Relaxed point defects in Zn2V2O7 (C2/c)

Each is one defect in a periodic cell, named by the atoms that it adds and removes. Nearby atoms may have rearranged, and its site needn't be the most stable one. Unless it was free, the lattice is the bulk crystal's, which may come from another functional.

N in place of one O atom (NO55V16Zn16, charge +1), loosely relaxed in r2SCAN:
88
Lattice="-3.7511 0 -9.3889 7.4703 -8.262 -0.0018 -7.4703 -8.262 0.0018" pbc="T T T"
Zn -5.225 -7.641 -9.217
Zn 2.382 -7.576 -9.187
Zn -1.49 -3.521 -9.237
Zn -1.404 -11.792 -9.149
O -3.177 -15.389 -8.551
O 0.464 -11.523 -8.461
O -7.12 -11.6 -8.416
O -6.475 -8.908 -8.417
O -3.39 -7.491 -8.385
O -2.635 -4.812 -8.351
O 1.267 -8.879 -8.238
O -2.101 -9.964 -8.101
O -5.933 -6.037 -8.114
O 1.634 -6.001 -8.09
O -2.175 -1.863 -8.146
N -2.311 -12.71 -7.605
V -6.426 -10.314 -7.518
V -2.621 -6.245 -7.486
V 1.147 -10.336 -7.435
V -2.537 -14.48 -7.248
O -4.696 -10.696 -7.223
O -0.942 -6.708 -7.135
O -4.691 -2.621 -7.01
V -3.034 -10.391 -6.764
O -8.38 -6.821 -6.813
V -3.032 -2.109 -6.66
V -6.698 -6.305 -6.593
V 0.702 -6.241 -6.648
O -2.179 -11.996 -6.374
O 0.194 -10.207 -5.981
O -7.239 -10.142 -6.008
O -3.429 -6.088 -5.967
O -3.547 -14.382 -5.879
O 4.354 -8.932 -5.816
O 0.64 -4.819 -5.776
O -5.909 -7.571 -5.739
O 1.366 -7.485 -5.654
O -6.648 -4.893 -5.69
O -2.307 -3.333 -5.697
O -2.974 -9.218 -5.586
Zn -0.286 -11.846 -4.859
Zn -4.091 -7.713 -4.878
Zn -0.47 -3.493 -4.886
Zn 3.175 -7.755 -4.824
Zn -6.999 -8.851 -4.521
Zn 0.366 -8.872 -4.511
Zn -3.274 -4.737 -4.523
Zn -3.317 -13.159 -4.353
O -1.443 -13.109 -3.791
O -4.345 -11.667 -3.794
O 2.211 -9.093 -3.661
O -5.166 -9.028 -3.701
O -0.803 -7.58 -3.659
O -8.146 -7.529 -3.663
O -1.433 -4.881 -3.705
O -4.434 -3.475 -3.602
O -0.304 -10.511 -3.412
O -3.962 -6.358 -3.4
O -0.284 -2.18 -3.402
O 3.493 -6.483 -3.328
V -0.732 -14.371 -2.794
V -4.47 -10.306 -2.801
V -0.767 -6.16 -2.774
V 2.974 -10.321 -2.721
O 0.928 -13.941 -2.37
O -2.833 -9.84 -2.309
O 4.631 -9.82 -2.313
O 0.923 -5.778 -2.347
V -4.874 -6.167 -1.953
V -1.168 -10.3 -1.933
V 2.581 -6.196 -1.891
V -1.153 -1.981 -1.922
O -5.405 -10.549 -1.377
O -1.62 -14.588 -1.34
O 2.065 -10.549 -1.266
O -1.661 -6.336 -1.31
O -4.896 -7.621 -1.14
O -1.167 -3.415 -1.069
O -1.168 -11.714 -1.039
O -0.475 -9.023 -1.008
O 2.604 -7.576 -0.955
O 3.288 -4.891 -1.023
O -0.435 -0.73 -0.956
O -4.232 -4.953 -0.902
Zn 1.348 -8.84 -0.276
Zn -2.363 -12.988 -0.185
Zn -6.055 -8.843 -0.226
Zn -2.337 -4.717 -0.201

N in place of one O atom (NO55V16Zn16, charge +3), loosely relaxed in r2SCAN:
88
Lattice="-3.7511 0 -9.3889 7.4703 -8.262 -0.0018 -7.4703 -8.262 0.0018" pbc="T T T"
Zn -1.536 -11.822 -9.369
Zn -1.214 -3.468 -9.386
Zn -5.218 -7.663 -9.201
O -2.842 -13.086 -8.52
O 0.242 -11.728 -8.353
O -7.003 -11.648 -8.378
O 0.965 -9.068 -8.362
O -3.302 -7.413 -8.427
O -6.3 -8.969 -8.27
O -2.202 -10.185 -8.172
O 1.677 -6.162 -8.161
O -2.754 -4.574 -8.225
O -5.786 -5.987 -8.068
O -2.131 -1.973 -8.087
N -2.91 -15.817 -7.578
V 1.001 -10.478 -7.471
V -2.628 -6.214 -7.464
V -6.324 -10.393 -7.406
O -0.955 -6.577 -7.244
V -3.065 -3.072 -7.22
O -4.748 -2.684 -7.133
V -2.503 -13.772 -7.04
O -4.651 -10.872 -7.009
O -0.911 -14.483 -6.8
V -2.97 -10.505 -6.68
O 4.124 -8.272 -6.717
V 0.726 -6.214 -6.707
V -6.598 -6.122 -6.548
O -2.193 -11.994 -6.03
O 0.17 -10.229 -5.989
O -3.399 -6.142 -5.957
O -3.771 -14.086 -5.892
O -7.224 -10.189 -5.944
O 0.691 -4.792 -5.843
O -2.945 -9.179 -5.665
O -5.985 -7.481 -5.706
O 1.269 -7.497 -5.718
O -2.345 -3.398 -5.73
O -6.426 -4.744 -5.618
Zn -0.365 -11.855 -4.856
Zn -4.126 -7.774 -4.887
Zn 3.087 -7.494 -4.91
Zn -0.423 -3.509 -4.83
Zn -7.004 -8.857 -4.504
Zn 0.432 -8.917 -4.502
Zn -3.215 -4.846 -4.36
Zn -3.297 -12.998 -4.278
O 2.391 -9.045 -3.877
O -1.411 -13.154 -3.745
O -5.185 -8.988 -3.688
O -8.224 -7.586 -3.706
O -1.342 -4.912 -3.702
O -4.404 -11.623 -3.614
O -0.7 -7.605 -3.596
O -4.264 -3.415 -3.617
O -0.282 -10.486 -3.409
O -3.959 -6.447 -3.383
O 3.506 -6.401 -3.322
O -0.252 -2.2 -3.321
V -0.741 -14.447 -2.804
V 3.082 -10.235 -2.809
V -4.466 -10.207 -2.724
V -0.709 -6.194 -2.716
O 0.921 -14.029 -2.375
O -2.815 -9.767 -2.27
O 4.711 -9.726 -2.278
O 0.962 -5.84 -2.187
V -1.135 -10.249 -1.926
V -4.886 -6.212 -1.937
V 2.647 -6.234 -1.842
V -1.112 -1.965 -1.849
O -1.697 -14.634 -1.381
O 2.105 -10.465 -1.406
O -5.426 -10.419 -1.299
O -1.673 -6.368 -1.297
O -1.148 -11.678 -1.064
O -0.418 -8.998 -0.972
O -4.932 -7.574 -0.966
O -4.2 -4.916 -1.042
O -1.214 -3.384 -0.973
O 2.76 -7.653 -0.947
O 3.363 -4.964 -0.927
O -0.47 -0.68 -0.826
Zn 1.427 -8.876 -0.253
Zn -2.382 -4.754 -0.21
Zn -2.183 -13.012 -0.149
Zn -6.121 -8.784 -0.075
Zn 5.512 -7.773 -0.094

N in place of one O atom (NO55V16Zn16, atomic moments summing to 0.7 μB), loosely relaxed in r2SCAN:
88
Lattice="-3.7511 0 -9.3889 7.4703 -8.262 -0.0018 -7.4703 -8.262 0.0018" pbc="T T T"
Zn -1.424 -11.792 -9.217
Zn -5.16 -7.654 -9.199
Zn 2.335 -7.658 -9.151
Zn -1.418 -3.537 -9.209
N -3.285 -15.751 -8.41
O -2.608 -13.115 -8.402
O -7.049 -11.616 -8.399
O 0.398 -11.632 -8.393
O 1.117 -8.954 -8.368
O -3.324 -7.501 -8.39
O -6.322 -8.946 -8.342
O -2.595 -4.82 -8.348
O -2.125 -10.175 -8.096
O -5.832 -6.017 -8.084
O 1.575 -6.014 -8.087
O -2.116 -1.934 -8.099
V -6.346 -10.363 -7.456
V 1.102 -10.364 -7.469
V -2.625 -6.235 -7.458
V -2.58 -14.447 -7.391
O -4.693 -2.547 -7.07
O -4.676 -10.81 -7.031
O -0.963 -6.684 -7.031
O -8.375 -6.616 -6.963
V -3.029 -2.092 -6.653
V -3.002 -10.379 -6.624
V -6.697 -6.203 -6.599
V 0.704 -6.228 -6.621
O -3.534 -14.26 -5.97
O -7.246 -10.152 -5.999
O 0.219 -10.153 -6.002
O -3.513 -6.02 -5.996
O 4.406 -8.874 -5.861
O 0.781 -13.05 -5.705
O -2.289 -11.654 -5.71
O -3.011 -8.969 -5.725
O -6.016 -7.488 -5.68
O 1.423 -7.491 -5.699
O 0.682 -4.812 -5.732
O -2.334 -3.31 -5.658
Zn -0.45 -11.795 -4.883
Zn -4.177 -7.664 -4.886
Zn 3.252 -7.651 -4.882
Zn -0.482 -3.517 -4.89
Zn -3.269 -12.998 -4.469
Zn -7.008 -8.869 -4.506
Zn 0.445 -8.871 -4.512
Zn -3.295 -4.734 -4.507
O -1.43 -13.171 -3.684
O -5.17 -9.036 -3.701
O 2.291 -9.039 -3.717
O -0.716 -7.573 -3.657
O -1.455 -4.902 -3.702
O -4.476 -3.456 -3.651
O -4.438 -11.705 -3.632
O -8.182 -7.582 -3.649
O -0.246 -10.496 -3.402
O -3.966 -6.368 -3.405
O 3.499 -6.378 -3.387
O -0.237 -2.24 -3.409
V -4.469 -10.284 -2.75
V 2.984 -10.3 -2.77
V -0.744 -6.158 -2.766
V -0.734 -14.438 -2.748
O 4.654 -9.864 -2.37
O 0.929 -5.717 -2.353
O 0.936 -14.004 -2.333
O -2.799 -9.842 -2.337
V -1.141 -2.046 -1.951
V -1.131 -10.297 -1.933
V -4.853 -6.173 -1.939
V 2.596 -6.167 -1.932
O -1.621 -14.651 -1.281
O -5.365 -10.488 -1.29
O 2.092 -10.5 -1.305
O -1.631 -6.374 -1.303
O -4.852 -7.601 -1.072
O -1.158 -3.459 -1.052
O -1.152 -11.716 -1.048
O -0.429 -9.039 -0.995
O 2.568 -7.582 -1.045
O -4.157 -4.912 -0.997
O 3.307 -4.91 -0.996
O -0.439 -0.793 -1.027
Zn -2.323 -13.007 -0.195
Zn -6.06 -8.864 -0.187
Zn 1.406 -8.876 -0.188
Zn -2.321 -4.744 -0.189

N in place of one O atom (NO55V16Zn16, charge +2, atomic moments summing to 0.7 μB), loosely relaxed in r2SCAN:
88
Lattice="-3.7511 0 -9.3889 7.4703 -8.262 -0.0018 -7.4703 -8.262 0.0018" pbc="T T T"
Zn -1.225 -11.631 -9.256
Zn -5.117 -7.654 -9.255
Zn 2.186 -7.676 -9.303
Zn -1.372 -3.563 -9.204
O -3.346 -15.875 -8.522
O -7.016 -11.585 -8.433
O 0.56 -11.591 -8.389
O 0.997 -8.88 -8.368
O -3.284 -7.459 -8.431
O -6.269 -8.922 -8.336
O -2.565 -4.763 -8.285
O -2.141 -10.286 -8.156
O -5.748 -6.02 -8.091
O 1.632 -6.044 -8.137
O -2.103 -1.858 -8.065
V -6.329 -10.339 -7.46
V 1.122 -10.27 -7.456
V -2.604 -6.213 -7.452
O -3.104 -13.53 -7.285
V -2.526 -15.316 -7.167
O -8.293 -6.918 -7.229
O -0.937 -6.675 -7.073
O -4.676 -10.788 -6.977
O -4.633 -2.259 -6.968
V -6.668 -6.289 -6.67
V 0.726 -6.219 -6.678
V -3 -10.335 -6.628
V -2.969 -1.9 -6.621
N -3.46 -14.022 -6.12
O -7.272 -10.108 -6.025
O 0.18 -10.148 -6.029
O -3.462 -5.999 -5.964
O 4.538 -8.465 -5.943
O 0.58 -13.129 -5.835
O -2.967 -8.869 -5.83
O 0.704 -4.78 -5.831
O -5.943 -7.467 -5.673
O 1.438 -7.465 -5.711
O -2.319 -11.525 -5.611
O -2.366 -3.079 -5.578
Zn -0.451 -11.789 -4.888
Zn -0.425 -3.5 -4.919
Zn -4.1 -7.642 -4.828
Zn 3.136 -7.699 -4.747
Zn -6.935 -8.872 -4.506
Zn 0.361 -8.861 -4.545
Zn -3.272 -4.727 -4.494
Zn -3.278 -12.927 -4.424
O 2.242 -9.165 -3.846
O -1.423 -4.867 -3.779
O -1.434 -13.171 -3.731
O -5.111 -9.033 -3.696
O -8.152 -7.585 -3.697
O -0.725 -7.539 -3.674
O -4.516 -11.719 -3.624
O -4.537 -3.575 -3.612
O 3.493 -6.345 -3.45
O -0.247 -10.498 -3.414
O -0.171 -2.238 -3.418
O -3.936 -6.349 -3.32
V -0.727 -14.436 -2.802
V 2.969 -10.358 -2.84
V -0.747 -6.122 -2.794
V -4.469 -10.31 -2.739
O 4.651 -9.897 -2.544
O 0.936 -13.985 -2.363
O 0.927 -5.706 -2.36
O -2.799 -9.927 -2.309
V 2.597 -6.153 -1.962
V -1.172 -2.073 -2.029
V -1.105 -10.325 -1.928
V -4.888 -6.161 -1.897
O -1.644 -14.637 -1.358
O -5.394 -10.549 -1.286
O 2.126 -10.437 -1.349
O -1.652 -6.354 -1.34
O -1.222 -3.497 -1.166
O -4.948 -7.616 -1.093
O 2.575 -7.587 -1.116
O -1.063 -11.743 -1.04
O -0.414 -9.041 -1.018
O 3.327 -4.93 -1.004
O -0.548 -0.824 -1.019
O -4.274 -4.948 -0.783
Zn -6.145 -8.968 -0.382
Zn -2.293 -12.99 -0.213
Zn 1.41 -8.858 -0.19
Zn -2.314 -4.775 -0.204

N in place of one O atom (NO111V32Zn32, charge -1), relaxed in r2SCAN:
176
Lattice="-3.7511 8.262 -9.3889 -3.7511 -8.262 -9.3889 -14.9406 0 0.0036" pbc="T T T"
O -14.54 0.778 -17.778
O -17.537 -0.688 -17.72
O -10.065 -0.673 -17.744
N -21.963 0.779 -17.738
O -19.578 1.623 -16.402
O -12.193 1.582 -16.412
V -14.228 -2.095 -16.011
V -6.743 -2.115 -15.994
V -17.947 2.049 -16.004
V -10.519 2.04 -16.003
O -18.444 -1.905 -15.366
O -10.984 -1.883 -15.385
O -7.303 2.228 -15.351
O -14.729 2.254 -15.367
O -14.259 -0.68 -15.121
O -6.755 -0.736 -15.057
O -17.252 0.774 -15.062
O -9.811 0.771 -15.082
Zn -19.152 -3.532 -14.26
Zn -11.671 -3.509 -14.286
Zn -15.425 0.622 -14.268
Zn -7.937 0.632 -14.326
Zn -18.233 -0.598 -13.892
Zn -10.759 -0.602 -13.892
Zn -14.531 3.539 -13.871
Zn -7.045 3.502 -13.916
O -20.12 -4.917 -13.066
O -12.649 -4.897 -13.096
O -16.393 -0.774 -13.077
O -8.919 -0.766 -13.097
O -20.143 3.346 -13.087
O -12.683 3.362 -13.077
O -15.666 -3.444 -13.038
O -8.19 -3.441 -13.04
O -19.399 0.683 -13.018
O -11.938 0.686 -13.03
O -15.673 4.83 -12.985
O -8.199 4.801 -13.036
O -18.932 -2.233 -12.782
O -11.46 -2.232 -12.786
O -15.206 1.901 -12.77
O -7.736 1.877 -12.757
V -8.219 -2.02 -12.157
V -15.691 -2.032 -12.143
V -19.435 2.103 -12.14
V -11.966 2.105 -12.146
O -17.754 -5.766 -11.723
O -10.286 -5.705 -11.74
O -14.02 -1.581 -11.73
O -6.553 -1.571 -11.733
O -10.301 2.55 -11.726
O -17.764 2.555 -11.718
V -16.068 -6.179 -11.326
V -8.619 -6.159 -11.324
V -12.353 -2.032 -11.322
V -4.886 -2.025 -11.325
V -16.098 2.11 -11.308
V -8.626 2.098 -11.311
V -12.36 6.241 -11.312
V -4.877 6.213 -11.337
O -12.841 -6.368 -10.693
O -5.388 -6.395 -10.679
O -16.581 -2.241 -10.681
O -9.116 -2.233 -10.695
O -12.857 1.893 -10.681
O -5.386 1.887 -10.681
O -9.118 6.026 -10.687
O -16.581 6.067 -10.65
O -15.372 -4.915 -10.391
O -7.913 -4.902 -10.387
O -12.379 -3.451 -10.438
O -4.92 -3.445 -10.448
O -11.651 -0.777 -10.378
O -4.178 -0.777 -10.375
O -16.113 0.689 -10.425
O -8.643 0.679 -10.422
O -15.393 3.364 -10.364
O -7.916 3.354 -10.371
O -12.382 4.82 -10.429
O -4.897 4.795 -10.44
Zn -13.551 -4.745 -9.575
Zn -6.066 -4.749 -9.588
Zn -17.277 -0.609 -9.579
Zn -9.81 -0.611 -9.583
Zn -13.546 3.523 -9.578
Zn -6.073 3.528 -9.583
Zn -9.811 7.656 -9.581
Zn -17.272 7.733 -9.491
Zn -12.636 -7.638 -9.181
Zn -16.393 -3.549 -9.192
Zn -8.89 -3.515 -9.203
Zn -12.628 0.612 -9.192
Zn -5.158 0.608 -9.193
Zn -16.364 4.76 -9.182
Zn -8.879 4.751 -9.194
Zn -5.049 -7.629 -9.117
O -17.579 -4.768 -8.367
O -14.533 -3.343 -8.408
O -7.052 -3.345 -8.405
O -18.259 0.78 -8.394
O -10.787 0.781 -8.398
O -14.514 4.902 -8.387
O -7.043 4.917 -8.399
O -10.057 -4.803 -8.338
O -13.799 -0.675 -8.347
O -6.33 -0.675 -8.337
O -17.525 3.445 -8.337
O -10.054 3.457 -8.342
O -13.295 -6.009 -8.089
O -5.916 -6.004 -8.085
O -17.047 -1.873 -8.086
O -9.592 -1.891 -8.091
O -13.322 2.239 -8.085
O -5.852 2.241 -8.089
O -9.589 6.376 -8.087
O -17.016 6.351 -8.045
V -17.555 -6.211 -7.453
V -13.827 -2.096 -7.463
V -6.351 -2.096 -7.453
V -10.08 2.037 -7.459
V -6.334 6.178 -7.463
V -10.096 -6.22 -7.447
V -17.553 2.03 -7.45
V -13.813 6.159 -7.446
O -12.153 -2.541 -7.049
O -4.686 -2.542 -7.046
O -15.884 1.579 -7.038
O -8.413 1.586 -7.042
O -12.141 5.708 -7.036
O -4.67 5.726 -7.045
V -10.489 -2.094 -6.629
V -3.006 -2.107 -6.639
V -14.216 2.027 -6.624
V -6.742 2.031 -6.628
O -14.714 -1.886 -6.002
O -7.248 -1.888 -5.99
O -10.972 2.247 -5.999
O -3.502 2.235 -5.989
O -3.037 -0.688 -5.752
O -14.185 -4.789 -5.719
O -6.801 -4.808 -5.718
O -9.795 -3.345 -5.675
O -2.299 -3.345 -5.685
O -10.511 -0.673 -5.747
O -13.514 0.77 -5.685
O -6.035 0.778 -5.687
O -14.235 3.441 -5.734
O -6.763 3.447 -5.742
O -9.767 4.91 -5.686
O -2.293 4.866 -5.685
Zn -15.399 -3.539 -4.898
Zn -7.956 -3.508 -4.876
Zn -11.674 0.617 -4.885
Zn -4.19 0.6 -4.889
Zn -14.495 -0.621 -4.493
Zn -7.008 -0.611 -4.498
Zn -10.742 3.527 -4.499
Zn -3.263 3.515 -4.488
O -12.651 -0.766 -3.699
O -5.173 -0.78 -3.705
O -8.177 0.686 -3.652
O -15.672 0.665 -3.647
O -15.175 -2.257 -3.413
O -7.722 -2.228 -3.389
O -11.435 1.908 -3.417
O -3.98 1.89 -3.4
V -4.468 -2.041 -2.763
V -8.202 2.105 -2.765
V -11.952 -2.002 -2.728
V -15.678 2.073 -2.74
O -2.808 -1.594 -2.356
O -10.272 -1.564 -2.331
O -12.278 0.648 -1.092
O -7.905 -0.766 -0.982
O -0.414 -0.811 -1.031
O -4.903 0.688 -1.05

Co in place of one V atom (CoO56V15Zn16, charge -2, atomic moments summing to 3.8 μB), loosely relaxed in r2SCAN:
88
Lattice="-3.7511 0 -9.3889 7.4703 -8.262 -0.0018 -7.4703 -8.262 0.0018" pbc="T T T"
Zn -1.481 -3.596 -9.307
Zn -1.418 -11.769 -9.214
Zn -5.155 -7.645 -9.205
Zn 2.269 -7.623 -9.206
O -3.332 -15.748 -8.432
O -2.557 -13.086 -8.397
O -7.099 -11.564 -8.361
O 0.41 -11.623 -8.402
O 1.242 -8.987 -8.289
O -6.323 -8.921 -8.332
O -3.357 -7.482 -8.331
O -2.684 -4.789 -8.305
O -2.14 -10.17 -8.093
O -5.872 -6 -8.067
O 1.599 -5.997 -8.13
O -2.176 -1.946 -8.141
V -2.613 -14.493 -7.494
V 1.138 -10.407 -7.427
V -6.359 -10.348 -7.448
V -2.627 -6.212 -7.44
O -4.686 -10.833 -7.055
O -8.422 -6.693 -7.015
O -0.941 -6.623 -7.04
O -4.692 -2.675 -7.004
V -3.028 -2.142 -6.654
V -3.028 -10.389 -6.631
V -6.759 -6.222 -6.613
V 0.74 -6.204 -6.649
O -3.541 -14.235 -6.094
O 0.231 -10.158 -5.976
O -7.229 -10.141 -5.963
O -3.478 -6.01 -5.944
O 4.353 -8.956 -5.824
O 0.757 -4.787 -5.759
O 0.678 -13.06 -5.735
O -2.323 -11.647 -5.692
O -3.052 -8.974 -5.737
O -6.018 -7.464 -5.681
O 1.433 -7.479 -5.73
O -2.264 -3.329 -5.682
Zn -0.491 -11.768 -4.873
Zn -4.168 -7.632 -4.885
Zn 3.274 -7.631 -4.878
Zn -0.415 -3.53 -4.856
Zn -3.33 -13.026 -4.458
Zn -6.987 -8.857 -4.49
Zn 0.433 -8.836 -4.499
Zn -3.204 -4.737 -4.45
O -1.424 -13.137 -3.692
O -4.48 -11.615 -3.731
O 2.267 -9.059 -3.72
O -5.155 -8.961 -3.676
O -8.178 -7.562 -3.692
O -0.787 -7.613 -3.685
O -1.384 -4.868 -3.695
O -4.42 -3.442 -3.664
O 3.587 -6.36 -3.511
O -0.26 -10.504 -3.376
O -3.957 -6.367 -3.37
O -0.223 -2.211 -3.381
V -0.74 -14.418 -2.782
V -4.48 -10.263 -2.761
V 2.984 -10.29 -2.767
V -0.705 -6.192 -2.755
O 0.944 -13.992 -2.354
O 4.666 -9.854 -2.367
O 0.89 -5.852 -2.366
O -2.811 -9.863 -2.285
V -1.131 -10.305 -1.898
Co 2.7 -6.343 -1.93
V -4.861 -6.162 -1.92
V -1.139 -2.013 -1.934
O -1.609 -14.626 -1.321
O 2.07 -10.551 -1.335
O -5.444 -10.455 -1.348
O -1.639 -6.369 -1.271
O -1.152 -11.716 -1.004
O -0.411 -9.056 -0.96
O -4.88 -7.567 -1.008
O -4.15 -4.894 -1.004
O 3.267 -4.809 -1.018
O -1.152 -3.411 -1.014
O -0.461 -0.732 -1.015
O 2.766 -7.726 -0.869
Zn -2.458 -13.005 -0.282
Zn -6.086 -8.869 -0.203
Zn 1.442 -8.826 -0.177
Zn -2.299 -4.758 -0.216

Co in place of one V atom (CoO56V15Zn16, atomic moments summing to 1.9 μB), relaxed in r2SCAN:
88
Lattice="-3.7511 0 -9.3889 7.4703 -8.262 -0.0018 -7.4703 -8.262 0.0018" pbc="T T T"
Zn -1.428 -11.762 -9.188
Zn 2.324 -7.657 -9.202
Zn -5.185 -7.649 -9.196
Zn -1.45 -3.555 -9.245
O -3.311 -15.73 -8.386
O -7.079 -11.641 -8.445
O 0.416 -11.613 -8.391
O -3.322 -7.466 -8.421
O -2.584 -13.061 -8.305
O -6.327 -8.968 -8.34
O 1.161 -8.946 -8.336
O -2.605 -4.795 -8.322
O -2.138 -10.142 -8.097
O -5.856 -6.018 -8.081
O 1.62 -6.029 -8.115
O -2.118 -1.908 -8.096
V -6.367 -10.4 -7.48
V 1.131 -10.364 -7.45
V -2.617 -6.223 -7.455
V -2.614 -14.485 -7.432
O -4.696 -10.856 -7.077
O -0.944 -6.672 -7.064
O -8.418 -6.678 -7.032
O -4.674 -2.56 -7.037
V -3.041 -10.373 -6.645
V -6.748 -6.224 -6.62
V 0.728 -6.223 -6.65
V -3.006 -2.103 -6.627
O -3.502 -14.287 -5.952
O -7.235 -10.18 -6.004
O 0.238 -10.149 -5.988
O -3.491 -6.021 -5.982
O -3.1 -8.952 -5.773
O 4.426 -8.937 -5.758
O 0.714 -4.795 -5.786
O 0.699 -13.07 -5.735
O -2.309 -11.601 -5.682
O -6.041 -7.483 -5.689
O 1.432 -7.466 -5.691
O -2.302 -3.343 -5.669
Zn -0.463 -11.771 -4.887
Zn -4.205 -7.634 -4.878
Zn 3.269 -7.639 -4.878
Zn -0.454 -3.541 -4.869
Zn -3.282 -12.965 -4.495
Zn -7.018 -8.88 -4.524
Zn 0.456 -8.857 -4.504
Zn -3.248 -4.737 -4.473
O -1.442 -13.167 -3.71
O -4.467 -11.676 -3.674
O -5.187 -9.009 -3.69
O 2.309 -9.013 -3.712
O -8.185 -7.581 -3.671
O -1.4 -4.921 -3.708
O -0.752 -7.628 -3.642
O -4.404 -3.419 -3.609
O -0.22 -10.506 -3.387
O -3.978 -6.352 -3.388
O 3.5 -6.306 -3.382
O -0.225 -2.233 -3.396
V -0.735 -14.431 -2.78
V -4.476 -10.274 -2.769
V 3.028 -10.25 -2.753
V -0.752 -6.209 -2.74
O 0.932 -13.985 -2.356
O -2.801 -9.844 -2.367
O 4.695 -9.795 -2.355
O 0.874 -5.838 -2.261
V -1.136 -10.296 -1.941
V -4.871 -6.156 -1.924
Co 2.618 -6.234 -1.938
V -1.117 -2.02 -1.934
O -1.62 -14.653 -1.318
O -5.359 -10.5 -1.302
O 2.138 -10.444 -1.282
O -1.707 -6.387 -1.296
O -1.17 -11.72 -1.066
O 2.659 -7.644 -1.078
O -1.177 -3.439 -1.054
O -0.443 -9.048 -0.978
O -4.891 -7.575 -1.038
O -4.195 -4.89 -0.976
O 3.287 -4.945 -1.019
O -0.406 -0.775 -0.984
Zn -2.347 -13.032 -0.244
Zn -6.044 -8.869 -0.175
Zn 1.383 -8.843 -0.2
Zn -2.338 -4.743 -0.198

Co in place of one V atom (CoO56V15Zn16, charge -3, atomic moments summing to 2.9 μB), loosely relaxed in r2SCAN:
88
Lattice="-3.7511 0 -9.3889 7.4703 -8.262 -0.0018 -7.4703 -8.262 0.0018" pbc="T T T"
Zn -1.479 -3.587 -9.305
Zn -1.422 -11.764 -9.212
Zn -5.152 -7.65 -9.203
Zn 2.265 -7.629 -9.208
O -3.332 -15.745 -8.434
O -2.568 -13.076 -8.408
O -7.104 -11.578 -8.35
O 0.405 -11.632 -8.394
O 1.226 -8.99 -8.296
O -6.335 -8.927 -8.345
O -3.353 -7.479 -8.332
O -2.68 -4.784 -8.315
O -2.134 -10.158 -8.091
O -5.876 -6.008 -8.077
O 1.591 -6.002 -8.133
O -2.168 -1.932 -8.137
V -2.622 -14.482 -7.492
V -6.361 -10.35 -7.451
V 1.136 -10.41 -7.428
V -2.627 -6.205 -7.437
O -4.684 -10.823 -7.06
O -8.429 -6.678 -7.013
O -0.945 -6.615 -7.023
O -4.688 -2.66 -7.005
V -3.022 -2.135 -6.65
V -3.024 -10.383 -6.631
V -6.762 -6.217 -6.615
V 0.74 -6.198 -6.643
O -3.554 -14.229 -6.089
O 0.23 -10.153 -5.976
O -7.226 -10.133 -5.967
O -3.487 -6.006 -5.944
O 4.365 -8.95 -5.816
O 0.69 -13.055 -5.727
O -2.315 -11.645 -5.7
O -3.048 -8.969 -5.732
O -6.025 -7.469 -5.681
O 1.429 -7.479 -5.721
O 0.765 -4.78 -5.746
O -2.259 -3.331 -5.682
Zn -0.485 -11.766 -4.874
Zn -4.174 -7.631 -4.885
Zn 3.273 -7.633 -4.867
Zn -0.412 -3.524 -4.853
Zn -3.333 -13.025 -4.453
Zn -6.982 -8.856 -4.481
Zn 0.439 -8.837 -4.49
Zn -3.208 -4.733 -4.451
O -4.499 -11.621 -3.758
O -1.423 -13.122 -3.687
O 2.273 -9.056 -3.725
O -5.147 -8.958 -3.673
O -8.193 -7.558 -3.707
O -0.818 -7.622 -3.707
O -1.384 -4.87 -3.692
O -4.451 -3.46 -3.684
O 3.623 -6.37 -3.501
O -0.252 -10.505 -3.375
O -3.948 -6.374 -3.366
O -0.213 -2.21 -3.386
V -0.746 -14.418 -2.788
V -4.484 -10.278 -2.762
V 2.98 -10.307 -2.772
V -0.715 -6.208 -2.767
O 0.943 -14.008 -2.361
O 4.664 -9.892 -2.372
O 0.894 -5.902 -2.39
O -2.81 -9.885 -2.286
V -1.127 -10.311 -1.894
Co 2.708 -6.333 -1.925
V -4.859 -6.161 -1.919
V -1.135 -2.033 -1.932
O -1.61 -14.627 -1.321
O -5.453 -10.452 -1.343
O 2.068 -10.545 -1.328
O -1.638 -6.377 -1.278
O -1.136 -11.717 -0.98
O -0.411 -9.047 -0.959
O -4.872 -7.562 -0.997
O -4.15 -4.884 -1.012
O 3.275 -4.782 -1.041
O -1.134 -3.425 -0.989
O -0.474 -0.731 -1.01
O 2.788 -7.701 -0.835
Zn -2.453 -13.006 -0.286
Zn -6.097 -8.864 -0.211
Zn 1.451 -8.813 -0.187
Zn -2.301 -4.76 -0.218
